Relaxed structures from a DFT study of these cases:
- a Se vacancy with added 2 F near the interface of amorphous HfO2 on monolayer WSe2
- a Se vacancy near the interface of amorphous HfO2 on monolayer WSe2

They can include metastable forms and reference structures, such as a clean host or a free molecule. Learned potentials proposed many of the starting structures, and made any amorphous part.

A periodic cell (F2H8Hf50O104Se31W16, charge -1, net moment 1 μB), relaxed in HSE06+D3(BJ):
211
Lattice="13.1978 0 0 0 11.4296 0 0 0 20.1295" pbc="T T T"
Se 8.692 0.678 1.393
Se 6.973 9.186 1.444
Se 1.95 0.642 1.537
Se 5.292 0.657 1.498
Se 11.933 0.669 1.519
Se 0.338 3.521 1.537
Se 3.608 3.501 1.543
Se 6.888 3.501 1.483
Se 10.276 3.506 1.509
Se 5.233 6.373 1.534
Se 8.593 6.362 1.495
Se 11.91 6.357 1.534
Se 10.275 9.219 1.514
Se 1.974 6.387 1.573
Se 0.345 9.222 1.554
Se 3.577 9.284 1.552
W 7.06 11.115 2.986
W 5.241 2.546 3.148
W 8.58 2.545 3.108
W 6.929 5.403 3.132
W 5.278 8.335 3.132
W 8.589 8.274 3.133
W 10.264 11.15 3.132
W 1.977 2.547 3.198
W 11.892 2.554 3.188
W 0.328 5.416 3.206
W 3.609 5.404 3.196
W 10.242 5.41 3.156
W 1.993 8.296 3.223
W 11.893 8.259 3.186
W 0.331 11.131 3.212
W 3.612 11.187 3.165
F 4.924 0.857 4.375
Se 8.568 0.647 4.744
Se 6.934 9.321 4.749
Se 11.862 0.655 4.845
Se 3.633 3.489 4.843
Se 6.931 3.472 4.761
Se 10.199 3.501 4.801
Se 5.294 6.407 4.762
Se 8.569 6.367 4.783
Se 11.861 6.359 4.849
Se 10.223 9.24 4.801
Se 3.68 9.298 4.835
Se 1.987 0.653 4.861
Se 0.326 3.51 4.854
Se 1.974 6.374 4.854
Se 0.323 9.221 4.865
F 6.299 0.714 6.383
H 5.823 6.666 7.045
H 2.835 5.727 7.164
O 5.443 3.436 7.287
H 8.51 7.065 7.336
H 0.396 0.351 7.54
O 3.54 6.109 7.694
O 0.169 10.852 7.698
O 0.967 2.094 7.777
O 10.997 2.525 7.837
O 6.149 6.331 7.888
Hf 5.991 1.661 8.029
O 8.431 7.743 8.014
O 2.841 9.386 8.204
O 4.025 0.949 8.305
O 13.106 5.052 8.485
O 8.022 1.373 8.569
Hf 12.715 3.174 8.626
O 1.061 7.678 8.561
Hf 5.035 4.692 8.733
O 11.957 8.638 8.932
Hf 2.422 1.901 9.092
O 3.186 3.803 9.146
O 10.701 6.394 9.062
Hf 3.015 7.524 9.113
Hf 0.68 9.656 9.114
O 6.023 11.192 9.118
Hf 10.033 8.255 9.349
O 5.016 8.528 9.343
Hf 4.074 10.499 9.313
Hf 9.949 2.029 9.361
Hf 6.839 7.513 9.483
O 8.807 3.75 9.647
Hf 12.762 6.692 9.576
O 5.852 3.001 9.741
O 9.907 11.231 9.748
O 2.112 11.401 9.822
O 8.146 9.211 9.886
Hf 7.837 11.25 9.934
O 0.87 2.943 10.236
O 6.507 5.577 10.194
O 4.061 6.03 10.238
O 11.805 1.349 10.258
O 11.334 3.651 10.345
Hf 9.946 5.186 10.632
O 1.63 6.234 10.62
O 2.276 9.033 10.63
O 8.842 7.047 10.768
O 13.08 10.574 10.93
Hf 7.317 3.29 11.035
Hf 2.401 4.369 11.001
O 3.2 2.114 11.128
O 8.406 1.437 11.175
O 13.14 8.025 11.212
O 10.523 8.994 11.255
Hf 11.197 11.127 11.337
O 11.601 6.073 11.419
O 4.271 10.754 11.39
O 6.404 7.87 11.595
O 7.09 10.493 11.74
Hf 12.667 2.649 11.803
Hf 5.256 6.077 11.89
Hf 1.717 10.975 11.852
Hf 1.74 7.73 12.136
Hf 8.476 8.762 12.097
O 8.887 4.344 12.15
O 6.294 1.904 12.338
Hf 4.39 1.286 12.438
O 0.909 4.214 12.398
O 3.801 4.673 12.393
O 6.372 4.455 12.514
O 3.836 7.805 12.492
Hf 5.302 9.377 12.618
O 0.768 1.226 12.661
O 11.271 1.259 12.711
Hf 11.726 7.653 12.674
O 9.387 10.656 12.921
Hf 7.652 0.526 13.161
O 1.39 9.473 13.18
O 11.786 3.707 13.332
O 2.952 0.171 13.373
O 0.461 7.053 13.588
O 9.773 8.073 13.557
O 5.604 11.294 13.639
O 7.182 8.937 13.731
O 11.966 9.495 13.729
O 8.58 2.254 13.839
Hf 7.865 4.23 13.935
O 3.686 2.475 13.998
Hf 0.03 5.025 14.116
O 8.008 6.226 14.129
O 5.268 6.307 14.064
Hf 10.554 2.388 14.247
O 11.448 6.196 14.17
Hf 4.292 4.358 14.42
Hf 1.867 1.529 14.465
O 2.72 5.602 14.589
O 4.844 9.001 14.634
O 0.661 3.1 14.841
Hf 10.29 9.982 14.789
O 6.245 3.867 15.077
Hf 6.654 7.541 15.091
Hf 0.378 9.361 15.114
O 10.355 0.597 15.223
O 9.615 4.262 15.168
Hf 9.767 6.488 15.188
Hf 3.535 7.302 15.235
O 7.67 11.414 15.158
O 1.206 11.25 15.455
Hf 5.622 10.751 15.579
O 2.179 8.664 15.774
O 10.194 8.325 16.006
O 11.484 2.592 16.115
O 13.154 5.151 16.133
O 11.944 10.225 16.13
O 5.207 7.106 16.407
O 2.27 2.082 16.483
O 4.22 3.982 16.533
O 7.957 6.877 16.463
O 6.656 9.37 16.619
O 6.048 1.156 16.687
O 13.095 7.904 16.684
O 4.007 11.098 16.821
O 8.111 2.868 16.908
Hf 0.221 3.211 16.904
Hf 8.255 0.791 16.998
Hf 11.39 0.569 17.105
Hf 6.172 3.382 17.066
O 10.178 5.835 17.131
O 2.967 6.581 17.052
O 9.561 10.638 17.119
Hf 10.089 3.728 17.274
Hf 1.923 0.148 17.407
O 0.063 1.179 17.599
Hf 12.407 6.164 17.834
Hf 1.715 8 17.808
Hf 10.642 8.969 17.874
O 9.952 1.673 17.975
O 6.444 5.13 18.04
Hf 3.19 3.118 18.081
O 11.9 4.131 18.147
Hf 4.718 6.453 18.211
Hf 8.129 6.409 18.331
O 1.376 9.94 18.287
Hf 5.048 0.515 18.449
O 1.397 3.753 18.377
O 7.27 0.04 18.581
Hf 7.002 9.414 18.582
O 5.195 2.59 18.666
O 8.815 8.38 18.665
O 3.089 1.135 18.792
O 11.638 10.594 18.75
O 8.979 4.564 18.939
O 0.81 6.615 18.854
O 6.429 7.47 18.906
O 11.349 7.486 18.867
O 3.617 8.056 18.935
H 12.57 10.444 18.968
O 3.584 4.975 19.131
H 4.112 8.89 19.145
H 2.666 5.292 19.209
O 5.2 10.082 19.16
H 8.451 3.976 19.486

A periodic cell (F2H8Hf50O104Se31W16, charge -2), relaxed in HSE06+D3(BJ):
211
Lattice="13.1978 0 0 0 11.4296 0 0 0 20.1295" pbc="T T T"
Se 8.728 0.685 1.344
Se 6.978 9.215 1.434
Se 1.958 0.653 1.544
Se 5.273 0.657 1.45
Se 11.946 0.682 1.505
Se 0.357 3.535 1.525
Se 6.889 3.485 1.48
Se 10.308 3.528 1.474
Se 5.238 6.369 1.52
Se 8.587 6.363 1.474
Se 11.923 6.368 1.523
Se 0.357 9.232 1.543
Se 10.288 9.222 1.494
Se 3.633 3.488 1.561
Se 1.984 6.4 1.574
Se 3.583 9.302 1.562
W 7.052 11.197 2.911
W 8.633 2.535 3.058
W 6.928 5.402 3.118
W 10.247 5.421 3.135
W 5.29 8.332 3.114
W 8.599 8.282 3.103
W 10.267 11.157 3.103
W 5.257 2.468 3.159
W 1.971 2.558 3.199
W 11.904 2.574 3.168
W 0.336 5.423 3.2
W 3.621 5.421 3.189
W 1.994 8.312 3.223
W 11.902 8.27 3.172
W 0.327 11.135 3.204
W 3.628 11.218 3.181
F 4.773 0.898 4.529
Se 8.553 0.66 4.707
Se 6.965 3.435 4.73
Se 6.939 9.391 4.687
Se 11.851 0.669 4.823
Se 3.649 3.495 4.822
Se 10.206 3.51 4.774
Se 1.982 6.384 4.848
Se 5.311 6.414 4.754
Se 8.567 6.379 4.761
Se 11.861 6.37 4.832
Se 3.701 9.302 4.827
Se 10.22 9.25 4.776
Se 1.966 0.66 4.855
Se 0.325 3.521 4.851
Se 0.322 9.231 4.861
F 6.325 0.642 6.435
H 2.932 5.818 7.038
H 5.87 6.651 7.034
O 5.46 3.43 7.297
H 8.51 7.104 7.319
H 0.403 0.344 7.529
O 3.557 6.114 7.707
O 0.172 10.85 7.708
O 0.975 2.083 7.779
O 10.988 2.539 7.833
O 6.174 6.328 7.891
Hf 5.998 1.654 8.026
O 8.439 7.757 8.023
O 2.841 9.381 8.214
O 4.032 0.941 8.312
O 13.102 5.037 8.51
O 8.025 1.379 8.589
Hf 12.718 3.153 8.621
O 1.063 7.671 8.564
Hf 5.049 4.69 8.73
O 11.961 8.637 8.94
Hf 2.432 1.897 9.091
O 3.203 3.794 9.149
O 10.705 6.39 9.075
Hf 3.016 7.516 9.113
Hf 0.689 9.652 9.113
O 6.024 11.198 9.152
Hf 4.077 10.496 9.322
Hf 9.953 2.037 9.358
Hf 10.04 8.252 9.357
O 5.022 8.525 9.352
Hf 6.845 7.517 9.485
Hf 12.767 6.685 9.582
O 8.807 3.754 9.66
O 9.912 11.248 9.747
O 5.857 3.005 9.753
O 2.121 11.397 9.826
O 8.156 9.216 9.904
Hf 7.839 11.255 9.95
O 11.847 1.35 10.207
O 0.885 2.947 10.232
O 6.509 5.589 10.199
O 4.06 6.021 10.243
O 11.327 3.641 10.353
Hf 9.949 5.184 10.647
O 1.633 6.232 10.623
O 2.279 9.029 10.637
O 8.852 7.048 10.78
O 13.09 10.568 10.928
Hf 7.32 3.284 11.044
Hf 2.414 4.371 10.995
O 3.206 2.105 11.133
O 8.399 1.434 11.193
O 13.144 8.02 11.219
O 10.531 9.005 11.262
Hf 11.215 11.14 11.31
O 11.609 6.065 11.429
O 4.266 10.748 11.403
O 6.41 7.872 11.606
Hf 12.681 2.656 11.787
O 7.086 10.494 11.755
Hf 5.261 6.078 11.895
Hf 1.727 10.966 11.857
Hf 1.745 7.727 12.142
Hf 8.482 8.768 12.107
O 8.897 4.336 12.167
O 6.294 1.909 12.364
O 0.922 4.21 12.396
O 3.811 4.666 12.395
Hf 4.39 1.283 12.45
O 6.383 4.462 12.514
O 3.843 7.8 12.5
O 11.251 1.29 12.643
Hf 5.31 9.377 12.631
O 0.762 1.216 12.657
Hf 11.732 7.65 12.682
O 9.378 10.648 12.937
Hf 7.651 0.523 13.181
O 1.397 9.465 13.182
O 11.794 3.711 13.32
O 2.951 0.168 13.382
O 0.464 7.045 13.587
O 9.779 8.066 13.561
O 7.192 8.935 13.747
O 5.601 11.289 13.656
O 11.979 9.472 13.757
O 8.591 2.246 13.857
Hf 7.862 4.222 13.947
O 3.677 2.473 14.003
Hf 0.036 5.021 14.113
O 8.005 6.219 14.143
O 5.27 6.302 14.073
Hf 10.569 2.388 14.226
O 11.45 6.192 14.177
Hf 4.283 4.356 14.424
Hf 1.856 1.522 14.468
O 2.712 5.604 14.578
O 4.852 8.997 14.643
O 0.647 3.087 14.833
Hf 10.293 9.963 14.799
O 10.509 0.567 15.127
O 6.233 3.852 15.077
Hf 6.655 7.541 15.109
Hf 0.382 9.338 15.136
O 7.66 0.019 15.178
O 9.611 4.26 15.173
Hf 9.767 6.48 15.198
Hf 3.54 7.3 15.234
O 1.187 11.248 15.454
Hf 5.612 10.752 15.603
O 2.208 8.678 15.773
O 10.184 8.308 16.023
O 11.468 2.599 16.109
O 13.154 5.134 16.125
O 11.951 10.164 16.19
O 5.203 7.107 16.418
O 2.256 2.081 16.481
O 4.204 3.984 16.535
O 7.951 6.864 16.48
O 13.147 7.847 16.637
O 6.648 9.378 16.642
O 6.031 1.149 16.722
O 3.99 11.102 16.825
O 8.088 2.866 16.915
Hf 0.207 3.202 16.901
Hf 8.218 0.789 17.043
O 2.964 6.565 17.041
O 9.553 10.657 17.005
Hf 11.388 0.565 17.062
Hf 6.152 3.378 17.073
O 10.181 5.829 17.136
Hf 10.076 3.726 17.272
Hf 1.911 0.137 17.404
O 0.048 1.171 17.59
Hf 12.405 6.163 17.814
Hf 1.717 7.982 17.806
O 9.937 1.656 17.94
Hf 10.593 8.993 17.889
O 6.428 5.123 18.041
Hf 3.168 3.118 18.087
O 11.89 4.125 18.137
Hf 4.702 6.435 18.218
O 1.372 9.922 18.262
O 1.374 3.746 18.376
Hf 8.107 6.403 18.354
Hf 5.017 0.52 18.486
O 7.258 0.024 18.619
Hf 6.954 9.402 18.63
O 5.168 2.598 18.669
O 8.787 8.389 18.664
O 3.062 1.136 18.79
O 0.803 6.598 18.844
O 11.379 7.527 18.825
O 11.525 10.648 18.766
O 8.964 4.559 18.933
O 6.407 7.453 18.913
O 3.6 8.031 18.939
O 3.558 4.968 19.132
O 5.15 10.071 19.149
H 12.424 10.52 19.094
H 2.644 5.29 19.237
H 4.082 8.869 19.163
H 8.463 3.984 19.519

A periodic cell (F2H8Hf50O104Se31W16, charge -3, net moment 1 μB), relaxed in HSE06+D3(BJ):
211
Lattice="13.1978 0 0 0 11.4296 0 0 0 20.1295" pbc="T T T"
Se 5.311 0.687 1.271
Se 8.684 0.719 1.355
Se 6.97 9.257 1.419
Se 11.935 0.722 1.5
Se 6.821 3.528 1.508
Se 0.352 3.561 1.529
Se 10.281 3.554 1.479
Se 5.219 6.431 1.502
Se 8.582 6.405 1.45
Se 11.91 6.388 1.529
Se 0.333 9.256 1.534
Se 10.276 9.262 1.482
Se 1.989 0.668 1.589
Se 3.652 3.516 1.601
Se 1.968 6.428 1.561
Se 3.552 9.405 1.602
W 6.961 11.24 2.909
W 8.591 2.58 3.058
W 6.916 5.503 3.11
W 10.22 5.452 3.131
W 8.595 8.322 3.091
W 5.282 8.381 3.095
W 10.25 11.19 3.097
W 5.224 2.311 3.156
W 1.954 2.598 3.21
W 11.889 2.609 3.171
W 0.335 5.447 3.204
W 3.621 5.507 3.184
W 1.939 8.322 3.219
W 11.88 8.302 3.166
W 0.286 11.138 3.198
W 3.822 11.387 3.175
Se 8.522 0.694 4.685
Se 6.891 3.482 4.694
Se 6.923 9.415 4.675
Se 1.985 0.67 4.826
Se 11.836 0.702 4.823
F 4.759 0.993 4.786
Se 3.654 3.547 4.804
Se 10.174 3.541 4.77
Se 8.561 6.429 4.765
Se 11.843 6.396 4.823
Se 5.301 6.491 4.753
Se 10.202 9.289 4.771
Se 3.687 9.399 4.783
Se 0.313 3.549 4.861
Se 1.974 6.414 4.863
Se 0.294 9.254 4.86
F 6.414 0.496 6.534
H 3.003 5.854 6.965
H 5.898 6.624 7.02
O 5.472 3.4 7.306
H 8.514 7.125 7.296
H 0.409 0.32 7.498
O 3.563 6.094 7.713
O 0.17 10.839 7.722
O 0.982 2.071 7.781
O 10.988 2.53 7.837
O 6.188 6.308 7.886
Hf 6.005 1.625 8.022
O 8.444 7.754 8.024
O 2.839 9.364 8.221
O 4.038 0.918 8.31
O 13.104 5.022 8.524
O 8.032 1.373 8.611
Hf 12.725 3.136 8.614
O 1.064 7.656 8.567
Hf 5.057 4.671 8.723
O 11.963 8.625 8.945
Hf 2.439 1.882 9.084
O 10.708 6.378 9.08
Hf 3.017 7.496 9.104
Hf 0.696 9.638 9.114
O 3.213 3.775 9.152
O 6.019 11.201 9.203
O 5.028 8.512 9.348
Hf 4.077 10.48 9.328
Hf 9.961 2.028 9.363
Hf 10.043 8.24 9.358
Hf 6.848 7.504 9.478
Hf 12.77 6.673 9.585
O 8.812 3.744 9.667
O 5.862 2.988 9.759
O 9.921 11.239 9.752
O 2.127 11.384 9.828
O 8.161 9.206 9.91
Hf 7.845 11.246 9.962
O 11.862 1.337 10.2
O 0.894 2.935 10.229
O 6.511 5.58 10.196
O 4.063 6.005 10.24
O 11.329 3.626 10.357
O 1.638 6.217 10.624
O 2.283 9.016 10.64
Hf 9.954 5.172 10.652
O 8.857 7.036 10.782
O 13.098 10.553 10.932
Hf 7.323 3.268 11.046
Hf 2.422 4.357 10.991
O 3.213 2.086 11.133
O 8.404 1.421 11.208
O 13.148 8.007 11.22
O 10.536 8.994 11.265
Hf 11.225 11.13 11.308
O 11.614 6.052 11.433
O 4.261 10.728 11.413
O 6.415 7.859 11.604
Hf 12.69 2.644 11.782
O 7.091 10.479 11.764
Hf 5.265 6.067 11.893
Hf 1.736 10.95 11.86
Hf 1.752 7.713 12.142
Hf 8.485 8.755 12.11
O 8.904 4.324 12.173
O 6.296 1.9 12.373
O 0.929 4.195 12.394
O 3.817 4.653 12.392
Hf 4.394 1.268 12.454
O 6.392 4.454 12.51
O 3.85 7.786 12.495
O 11.252 1.286 12.63
Hf 5.316 9.361 12.636
O 0.765 1.202 12.654
Hf 11.738 7.639 12.686
O 9.382 10.635 12.942
Hf 7.654 0.512 13.186
O 1.404 9.449 13.184
O 11.797 3.703 13.312
O 2.953 0.157 13.387
O 0.467 7.027 13.58
O 9.784 8.054 13.562
O 7.195 8.916 13.748
O 5.603 11.275 13.66
O 11.987 9.456 13.765
O 8.597 2.235 13.864
O 3.678 2.463 14
Hf 7.867 4.213 13.95
Hf 0.038 5.009 14.11
O 8.008 6.209 14.149
O 5.274 6.291 14.076
Hf 10.576 2.381 14.22
O 11.453 6.181 14.179
Hf 4.284 4.346 14.424
Hf 1.857 1.511 14.469
O 2.712 5.595 14.574
O 4.854 8.983 14.644
O 0.642 3.072 14.825
Hf 10.295 9.952 14.804
O 10.55 0.552 15.104
O 6.233 3.841 15.07
Hf 6.66 7.533 15.125
Hf 0.387 9.325 15.145
O 7.663 0.014 15.176
O 9.616 4.252 15.171
Hf 9.77 6.471 15.203
Hf 3.545 7.287 15.239
O 1.183 11.24 15.45
Hf 5.609 10.74 15.61
O 2.218 8.667 15.769
O 10.183 8.297 16.027
O 11.467 2.593 16.103
O 13.157 5.119 16.119
O 11.956 10.143 16.205
O 5.205 7.096 16.427
O 2.251 2.077 16.476
O 4.202 3.976 16.527
O 7.956 6.842 16.488
O 13.162 7.823 16.619
O 6.659 9.359 16.626
O 6.035 1.138 16.723
O 3.98 11.102 16.802
O 8.087 2.86 16.905
Hf 0.209 3.189 16.899
Hf 8.217 0.782 17.041
O 2.968 6.552 17.043
O 9.556 10.653 16.966
Hf 11.394 0.558 17.051
Hf 6.153 3.376 17.071
O 10.194 5.816 17.134
Hf 10.076 3.716 17.272
Hf 1.921 0.126 17.401
O 0.048 1.161 17.586
Hf 12.405 6.151 17.806
Hf 1.719 7.966 17.809
O 9.937 1.646 17.926
Hf 10.583 8.994 17.895
O 6.425 5.118 18.04
Hf 3.168 3.113 18.088
O 11.891 4.112 18.132
Hf 4.699 6.429 18.234
O 1.379 9.907 18.24
O 1.373 3.743 18.368
Hf 8.103 6.392 18.372
Hf 5.022 0.52 18.495
O 7.268 0.006 18.61
Hf 6.946 9.393 18.63
O 5.165 2.602 18.651
O 8.786 8.382 18.654
O 3.064 1.132 18.779
O 0.798 6.585 18.837
O 11.391 7.532 18.806
O 11.476 10.666 18.77
O 8.959 4.545 18.927
O 6.409 7.444 18.915
O 3.585 8.01 18.956
O 3.565 4.954 19.132
O 5.135 10.046 19.084
H 4.055 8.849 19.195
H 12.336 10.571 19.192
H 2.659 5.276 19.282
H 8.476 3.982 19.544

A periodic cell (F2H8Hf50O104Se31W16, charge -4), relaxed in HSE06+D3(BJ):
211
Lattice="13.1978 0 0 0 11.4296 0 0 0 20.1295" pbc="T T T"
Se 5.335 0.661 1.245
Se 8.728 0.698 1.323
Se 8.597 6.385 1.422
Se 6.988 9.248 1.404
Se 11.959 0.694 1.503
Se 0.382 3.536 1.532
Se 6.816 3.491 1.52
Se 10.306 3.541 1.457
Se 5.234 6.412 1.498
Se 11.931 6.363 1.521
Se 0.345 9.229 1.531
Se 10.296 9.235 1.474
Se 1.988 0.641 1.594
Se 3.657 3.507 1.602
Se 1.98 6.408 1.552
Se 3.556 9.411 1.621
W 7.011 11.247 2.873
W 8.633 2.541 3.03
W 10.231 5.436 3.114
W 6.949 5.488 3.096
W 8.609 8.296 3.071
W 5.302 8.367 3.08
W 10.262 11.169 3.088
W 5.173 2.243 3.166
W 1.972 2.572 3.221
W 11.902 2.595 3.159
W 0.353 5.425 3.201
W 3.628 5.503 3.182
W 1.942 8.29 3.219
W 11.895 8.275 3.159
W 0.283 11.1 3.2
W 3.836 11.424 3.183
Se 6.942 9.419 4.643
Se 8.534 0.679 4.676
Se 6.902 3.444 4.657
Se 5.327 6.478 4.738
Se 1.971 0.631 4.837
Se 11.841 0.687 4.815
F 4.726 0.994 4.818
Se 10.185 3.523 4.752
Se 3.66 3.559 4.818
Se 8.578 6.413 4.758
Se 11.851 6.368 4.814
Se 10.21 9.263 4.757
Se 3.699 9.388 4.766
Se 0.322 3.525 4.858
Se 1.986 6.393 4.87
Se 0.297 9.222 4.86
F 6.41 0.472 6.546
H 3.041 5.89 6.932
H 5.923 6.615 7.001
O 5.481 3.407 7.309
H 8.517 7.151 7.28
H 0.415 0.309 7.465
O 3.56 6.097 7.721
O 0.168 10.842 7.727
O 0.986 2.072 7.782
O 10.98 2.548 7.832
O 6.19 6.317 7.883
Hf 6.008 1.628 8.008
O 8.448 7.76 8.026
O 2.834 9.368 8.229
O 4.041 0.922 8.312
O 13.104 5.021 8.543
O 8.03 1.382 8.61
Hf 12.726 3.131 8.605
O 1.062 7.658 8.572
Hf 5.06 4.678 8.716
O 11.963 8.631 8.951
Hf 2.442 1.886 9.081
O 10.71 6.381 9.086
Hf 3.016 7.497 9.103
Hf 0.701 9.642 9.112
O 3.218 3.778 9.153
O 6.018 11.209 9.21
O 5.028 8.519 9.349
Hf 4.077 10.487 9.329
Hf 9.959 2.042 9.355
Hf 10.045 8.242 9.361
Hf 6.848 7.512 9.473
Hf 12.771 6.676 9.592
O 8.809 3.754 9.669
O 9.92 11.256 9.742
O 5.862 2.994 9.76
O 2.129 11.389 9.831
O 8.165 9.214 9.912
Hf 7.843 11.255 9.961
O 11.881 1.345 10.164
O 0.899 2.942 10.224
O 6.511 5.59 10.194
O 4.062 6.009 10.242
O 11.323 3.626 10.359
O 1.639 6.223 10.627
O 2.279 9.023 10.645
Hf 9.955 5.176 10.658
O 8.863 7.043 10.788
O 13.099 10.557 10.93
Hf 7.319 3.274 11.046
Hf 2.427 4.363 10.988
O 3.213 2.09 11.135
O 8.393 1.427 11.207
O 13.147 8.011 11.227
O 10.538 9.011 11.268
Hf 11.231 11.146 11.284
O 11.615 6.055 11.439
O 4.257 10.731 11.415
O 6.417 7.865 11.602
Hf 12.697 2.652 11.769
O 7.087 10.486 11.764
Hf 5.268 6.073 11.894
Hf 1.735 10.948 11.864
Hf 1.753 7.719 12.147
Hf 8.486 8.765 12.113
O 8.908 4.324 12.177
O 6.289 1.912 12.383
O 0.933 4.194 12.391
O 3.823 4.653 12.39
Hf 4.389 1.27 12.458
O 6.4 4.465 12.508
O 3.853 7.787 12.493
O 11.235 1.307 12.584
Hf 5.316 9.364 12.641
O 0.757 1.201 12.654
Hf 11.741 7.644 12.696
O 9.371 10.638 12.956
Hf 7.645 0.518 13.188
O 1.401 9.45 13.188
O 11.8 3.706 13.301
O 2.946 0.161 13.39
O 0.469 7.013 13.571
O 9.783 8.06 13.566
O 7.195 8.919 13.747
O 5.592 11.275 13.66
O 11.998 9.437 13.805
O 8.609 2.232 13.866
O 3.673 2.464 14.002
Hf 7.872 4.213 13.955
Hf 0.036 5.01 14.108
O 5.275 6.293 14.079
Hf 10.588 2.38 14.207
O 8.007 6.21 14.156
O 11.45 6.184 14.181
Hf 4.286 4.345 14.424
Hf 1.851 1.513 14.477
O 2.713 5.592 14.572
O 4.854 8.983 14.645
O 0.635 3.072 14.822
Hf 10.286 9.95 14.815
O 10.662 0.538 15.044
O 6.232 3.834 15.063
Hf 6.663 7.544 15.136
O 7.641 0.044 15.168
O 9.618 4.257 15.169
Hf 9.767 6.476 15.213
Hf 3.552 7.28 15.243
Hf 0.387 9.325 15.178
O 1.172 11.247 15.459
Hf 5.596 10.747 15.62
O 2.224 8.655 15.757
O 10.198 8.29 16.038
O 11.461 2.602 16.095
O 13.151 5.122 16.113
O 11.961 10.122 16.27
O 5.21 7.101 16.433
O 2.249 2.086 16.474
O 4.204 3.977 16.524
O 7.959 6.852 16.492
O 13.18 7.805 16.613
O 6.657 9.368 16.622
O 6.032 1.135 16.74
O 3.966 11.119 16.795
O 8.081 2.857 16.888
Hf 0.208 3.199 16.9
O 9.544 10.657 16.853
Hf 11.403 0.569 17.025
Hf 8.206 0.778 17.044
O 2.979 6.541 17.043
Hf 6.152 3.377 17.072
O 10.181 5.813 17.142
Hf 10.067 3.714 17.269
Hf 1.914 0.135 17.415
O 0.043 1.178 17.586
Hf 12.401 6.155 17.806
Hf 1.73 7.947 17.812
O 9.929 1.642 17.897
Hf 10.587 9.022 17.908
O 6.437 5.119 18.029
Hf 3.167 3.121 18.092
O 11.886 4.112 18.124
Hf 4.713 6.424 18.244
O 1.425 9.889 18.206
O 1.373 3.758 18.36
Hf 8.119 6.394 18.382
Hf 5.017 0.526 18.517
O 5.162 2.611 18.648
O 8.787 8.397 18.634
Hf 6.937 9.391 18.646
O 7.281 11.426 18.614
O 3.061 1.143 18.783
O 0.789 6.58 18.838
O 11.388 7.544 18.788
O 11.348 10.739 18.759
O 8.951 4.53 18.922
O 6.419 7.438 18.913
O 3.585 7.989 18.967
O 3.583 4.947 19.134
O 5.122 10.041 19.055
H 4.035 8.831 19.224
H 2.692 5.273 19.347
H 8.475 3.982 19.559
H 11.702 10.999 19.617
